Relaxed point defects in KBa3Te3N3 (P2/m)

Each is one defect in a periodic cell, named by the atoms that it adds and removes. Nearby atoms may have rearranged, and its site needn't be the most stable one. Unless it was free, the lattice is the bulk crystal's, which may come from another functional.

One interstitial H atom (Ba15HK5N15Te15, charge +1), loosely relaxed in r2SCAN:
51
Lattice="-5.0218 9.8539 0.0904 10.0435 4.927 -0.1807 -3.2781 0 -13.9771" pbc="T T T"
N 1.783 4.952 -14.061
K -0.717 2.445 -13.977
N -3.267 9.836 -13.96
N 1.737 9.857 -14.018
K -0.778 12.312 -13.976
N -3.27 4.871 -13.932
K -5.784 7.381 -13.862
K -0.785 7.377 -13.936
K 4.158 7.432 -13.939
N 5.826 5.024 -13.445
N 0.884 4.96 -13.296
N 0.804 9.841 -13.294
N -4.2 4.898 -13.203
N -4.194 9.832 -13.227
Te -1.686 2.433 -10.583
Ba 5.846 4.892 -10.603
Te 3.335 7.367 -10.561
Te 3.329 12.286 -10.62
Ba 0.836 4.898 -10.472
Te -1.682 7.343 -10.517
Ba 0.82 9.825 -10.467
Te -1.686 12.287 -10.547
Ba -4.192 4.904 -10.368
Ba -4.182 9.807 -10.411
Ba -1.605 2.388 -7.131
Te 5.924 4.895 -7.098
Ba 3.408 12.277 -7.073
Ba -1.591 7.329 -6.971
Ba 3.408 7.354 -7.045
Te 0.901 9.811 -6.978
Te 5.95 9.786 -7.024
Ba -1.607 12.271 -7.002
Te 0.886 4.852 -6.944
Te -4.114 9.805 -6.911
Ba 5.874 4.867 -3.655
Ba 5.849 9.95 -3.566
Te 3.463 2.416 -3.464
Ba 1.106 4.974 -3.486
Ba -3.906 9.74 -3.486
Ba 0.967 9.84 -3.524
Te -1.54 2.517 -3.362
Te -1.505 7.274 -3.354
Te 3.505 7.412 -3.421
Te 3.446 12.404 -3.447
H 8.595 5.995 -2.661
N 5.962 4.943 -0.85
N 5.95 9.872 -0.767
N 0.939 4.847 -0.684
N 0.936 9.841 -0.718
N -4.134 9.861 -0.692
N -0.024 0.051 -0.032

One interstitial H atom (Ba15HK5N15Te15, charge -1), relaxed in r2SCAN:
51
Lattice="-5.0218 9.8539 0.0904 10.0435 4.927 -0.1807 -3.2781 0 -13.9771" pbc="T T T"
N 6.751 4.961 -14.137
K 4.284 7.433 -14.06
K -0.753 2.444 -13.955
N -3.265 9.833 -13.951
K -0.725 12.308 -14.014
N -3.274 4.952 -13.922
N 0.844 4.888 -13.369
N 5.8 4.973 -13.436
N 0.808 9.851 -13.373
N -4.203 4.971 -13.192
N -4.194 9.81 -13.221
Te 3.107 12.336 -10.915
Te -1.582 7.374 -10.778
Ba 5.771 4.96 -10.608
Te 3.315 7.427 -10.638
Te -1.755 12.278 -10.557
Te -1.729 2.474 -10.54
Ba 0.815 4.894 -10.529
Ba 0.777 9.85 -10.535
Ba -4.242 5.135 -10.293
Ba -4.242 9.641 -10.299
H -4.224 7.389 -8.744
Ba 3.59 12.319 -7.321
Ba -1.871 7.391 -7.21
Ba 3.407 2.498 -7.074
Te 5.938 4.889 -7.138
Ba 3.332 7.352 -7.081
Te 0.864 9.854 -7.06
Ba -1.632 2.456 -6.98
Te 0.818 4.964 -7.037
Te 5.867 9.676 -7.004
Te -4.137 10.036 -6.807
Ba 6.003 4.918 -3.66
Ba 5.96 9.849 -3.61
Ba 0.94 9.859 -3.579
Te 3.466 2.49 -3.453
Ba 0.918 4.927 -3.541
Te -1.573 7.397 -3.474
Te 3.459 7.366 -3.502
Te 3.475 12.303 -3.538
Ba -4.073 9.863 -3.42
Te -1.562 2.463 -3.337
N 6.002 4.904 -0.827
N 5.99 9.845 -0.797
N 0.935 4.932 -0.677
N 0.945 9.858 -0.706
N -4.085 9.875 -0.591
N 5.062 4.895 -0.109
K 2.567 7.373 -0.129
N 5.037 9.849 -0.095
K -2.469 7.403 -0.036

One interstitial H atom (Ba15HK5N15Te15, atomic moments summing to 0.5 μB), relaxed in r2SCAN:
51
Lattice="-5.0218 9.8539 0.0904 10.0435 4.927 -0.1807 -3.2781 0 -13.9771" pbc="T T T"
K 4.28 7.404 -14.107
N -3.276 0.007 -13.966
K -0.748 2.457 -14.009
N -3.269 4.938 -13.961
N -3.267 9.845 -13.973
N 0.826 4.908 -13.356
N 5.822 4.945 -13.438
N 0.808 9.864 -13.361
N -4.199 4.956 -13.231
N -4.195 9.826 -13.242
Te 3.304 7.406 -10.656
Te 3.261 12.333 -10.725
Te -1.722 2.466 -10.56
Ba 5.798 4.946 -10.612
Te -1.684 7.383 -10.626
Te -1.715 12.307 -10.566
Ba 0.814 4.914 -10.532
Ba 0.793 9.851 -10.528
Ba -4.219 4.972 -10.4
Ba -4.236 9.809 -10.397
H -4.248 7.402 -8.685
Ba 3.393 2.481 -7.078
Te 5.904 4.927 -7.14
Ba -1.694 7.396 -7.05
Ba 3.355 7.375 -7.082
Te 5.873 9.804 -7.091
Ba 3.422 12.31 -7.133
Ba -1.643 2.461 -6.99
Te 0.853 4.928 -7.038
Te 0.864 9.851 -7.05
Te -4.144 9.899 -6.916
Ba 5.971 4.922 -3.647
Ba 0.938 9.854 -3.56
Ba 5.964 9.851 -3.634
Te 3.455 2.469 -3.504
Ba 0.932 4.92 -3.548
Te 3.456 7.381 -3.514
Te 3.462 12.306 -3.517
Te -1.568 2.463 -3.405
Te -1.574 7.388 -3.443
Ba -4.08 9.854 -3.444
N 5.978 4.92 -0.821
N 5.983 9.853 -0.797
N 0.939 4.92 -0.715
N 0.94 9.864 -0.729
N -4.073 9.849 -0.608
N 5.041 4.914 -0.1
K 2.539 7.387 -0.08
N 5.034 9.859 -0.09
K 2.52 12.318 -0.056
K -2.478 7.399 0.014
